Relaxed crystal structures

VSeS (P3m1), relaxed in r2SCAN:
{"group": "P3m1", "cell": {"a": 3.346, "c": 6.201}, "sites": [["V", "1a", 0, 0, 0], ["S", "1b", "1/3", "2/3", 0.216], ["Se", "1c", "2/3", "1/3", 0.7413]]}

FeSbSe (Pmn21), relaxed in r2SCAN:
{"group": "Pmn2_1", "cell": {"a": 3.509, "b": 5.236, "c": 6.156}, "sites": [["Fe", "2a", 0, 0.7711, 0], ["Se", "2a", 0, 0.949, 0.3641], ["Sb", "2a", 0, 0.5475, 0.6389]]}

FeAsSe (Pmn21), relaxed in r2SCAN:
{"group": "Pmn2_1", "cell": {"a": 3.347, "b": 4.972, "c": 5.865}, "sites": [["Fe", "2a", 0, 0.7502, 0], ["Se", "2a", 0, 0.9396, 0.3718], ["As", "2a", 0, 0.5497, 0.6394]]}

FeAsSe (P21/c), relaxed in r2SCAN:
{"group": "P2_1/c", "cell": {"a": 5.991, "b": 5.872, "c": 5.976, "beta": 111.67}, "sites": [["Fe", "4e", 0.2495, -0.0027, 0.2504], ["As", "4e", 0.1473, 0.8615, 0.8517], ["Se", "4e", 0.6554, 0.8704, 0.3427]]}

FeAsSe (P21/c), no spin, relaxed in r2SCAN:
{"group": "P2_1/c", "cell": {"a": 5.896, "b": 5.838, "c": 5.936, "beta": 112.9}, "sites": [["Fe", "4e", 0.2758, 0.0003, 0.2909], ["As", "4e", 0.143, 0.8638, 0.877], ["Se", "4e", 0.6558, 0.8687, 0.3218]]}

FeAsSe (P213), relaxed in r2SCAN:
{"group": "P2_13", "cell": {"a": 5.856}, "sites": [["Fe", "4a", 0.0026, 0.0026, 0.0026], ["As", "4a", 0.6221, 0.6221, 0.6221], ["Se", "4a", 0.3797, 0.3797, 0.3797]]}

FeAsSe (P2/m), relaxed in r2SCAN:
{"group": "P2/m", "cell": {"a": 4.998, "b": 3.307, "c": 5.877, "beta": 88.7}, "sites": [["Fe", "1a", 0, 0, 0], ["Fe", "1h", 0.5, 0.5, 0.5], ["As", "2m", 0.1908, 0, 0.3677], ["Se", "2n", 0.2974, 0.5, 0.8606]]}

FeAsSe (P212121), relaxed in r2SCAN:
{"group": "P2_12_12_1", "cell": {"a": 4.959, "b": 5.864, "c": 6.68}, "sites": [["Fe", "4a", 0.7525, -0.0007, 0.1251], ["Se", "4a", 0.9409, 0.3729, 0.1248], ["As", "4a", 0.5498, 0.6418, 0.1247]]}

FeAsSe (Pmn21), relaxed in PBEsol:
{"group": "Pmn2_1", "cell": {"a": 3.217, "b": 5.808, "c": 4.984}, "sites": [["Fe", "2a", 0, 0.7519, 0], ["Se", "2a", 0, 0.1171, 0.188], ["As", "2a", 0, 0.3938, 0.7987]]}

FeAsSe (P21/c), relaxed in PBEsol:
{"group": "P2_1/c", "cell": {"a": 5.854, "b": 5.781, "c": 5.899, "beta": 113.45}, "sites": [["Fe", "4e", 0.2768, 0.0001, 0.2928], ["As", "4e", 0.1419, 0.8611, 0.879], ["Se", "4e", 0.6552, 0.8662, 0.3208]]}
